Relaxed crystal structures

Ni3Al (Pm-3m), relaxed in revTPSS:
{"group": "Pm-3m", "cell": {"a": 3.515}, "sites": [["Ni", "3c", 0, 0.5, 0.5], ["Al", "1a", 0, 0, 0]]}
